Relaxed surfaces of CrIr3 (Pm-3m)

Miller indices refer to the conventional cell with roughly a = 3.8 Å. A slab's termination, or an adsorbate's site, needn't be the most stable one. Unless it was free, the lattice is the bulk crystal's, which may come from another functional.

A (111) slab with O added as an adsorbate (4 Cr, 12 Ir and 1 O atoms, net moment 4.5 μB), relaxed in RPBE with the first 8 atoms held:
17
Lattice="5.4289 0 0 2.7145 4.7016 0 0 0 20.9691" pbc="T T F"
Cr 0 0 5.973
Ir 4.095 2.364 5.967
Ir 6.763 2.364 5.967
Ir 5.429 4.675 5.967
Ir 1.362 0.786 8.15
Ir 4.067 0.786 8.15
Ir 2.714 3.129 8.15
Cr 5.429 3.134 8.061
Ir 5.429 1.567 10.319
Ir 4.072 3.918 10.319
Ir 6.786 3.918 10.319
Cr 2.714 1.567 10.362
Ir 2.714 0.031 12.472
Ir 1.384 2.335 12.472
Ir 4.045 2.335 12.472
Cr 0 0 12.879
O 0 0 14.45

A (111) slab with O added as an adsorbate (4 Cr, 12 Ir and 1 O atoms, net moment 5.8 μB), relaxed in RPBE with the first 8 atoms held:
17
Lattice="5.4289 0 0 2.7145 4.7016 0 0 0 20.9691" pbc="T T F"
Cr 0 0 5.973
Ir 4.095 2.364 5.967
Ir 6.763 2.364 5.967
Ir 5.429 4.675 5.967
Ir 1.362 0.786 8.15
Ir 4.067 0.786 8.15
Ir 2.714 3.129 8.15
Cr 5.429 3.134 8.061
Ir 5.436 1.567 10.341
Ir 4.085 3.911 10.3
Ir 6.79 3.912 10.341
Cr 2.713 1.568 10.379
Cr 5.402 0.015 12.512
Ir 1.401 2.325 12.464
Ir 2.806 0.036 12.555
Ir 4.086 2.253 12.555
O 3.965 3.98 13.684

A (111) slab with O added as an adsorbate (4 Cr, 12 Ir and 1 O atoms, net moment 5.6 μB), relaxed in RPBE with the first 8 atoms held:
17
Lattice="5.4289 0 0 2.7145 4.7016 0 0 0 20.9691" pbc="T T F"
Cr 0 0 5.973
Ir 4.095 2.364 5.967
Ir 6.763 2.364 5.967
Ir 5.429 4.675 5.967
Ir 1.362 0.786 8.15
Ir 4.067 0.786 8.15
Ir 2.714 3.129 8.15
Cr 5.429 3.134 8.061
Ir 5.429 1.597 10.32
Ir 4.073 3.933 10.324
Ir 6.785 3.933 10.324
Cr 2.714 1.56 10.384
Ir 2.714 0.05 12.475
Ir 4.106 2.339 12.546
Ir 6.752 2.339 12.546
Cr 5.429 0.04 12.562
O 2.714 3.302 13.771

A (111) slab (4 Cr and 12 Ir atoms, net moment 6.4 μB), relaxed in RPBE with the first 8 atoms held:
16
Lattice="5.4289 0 0 2.7145 4.7016 0 0 0 20.9691" pbc="T T F"
Cr 0 0 5.973
Ir 4.095 2.364 5.967
Ir 6.763 2.364 5.967
Ir 5.429 4.675 5.967
Ir 1.362 0.786 8.15
Ir 4.067 0.786 8.15
Ir 2.714 3.129 8.15
Cr 5.429 3.134 8.061
Ir 5.429 1.571 10.327
Ir 4.075 3.916 10.327
Ir 6.783 3.916 10.327
Cr 2.714 1.567 10.414
Cr 0 0 12.497
Ir 2.714 0.027 12.505
Ir 1.381 2.337 12.505
Ir 4.048 2.337 12.505
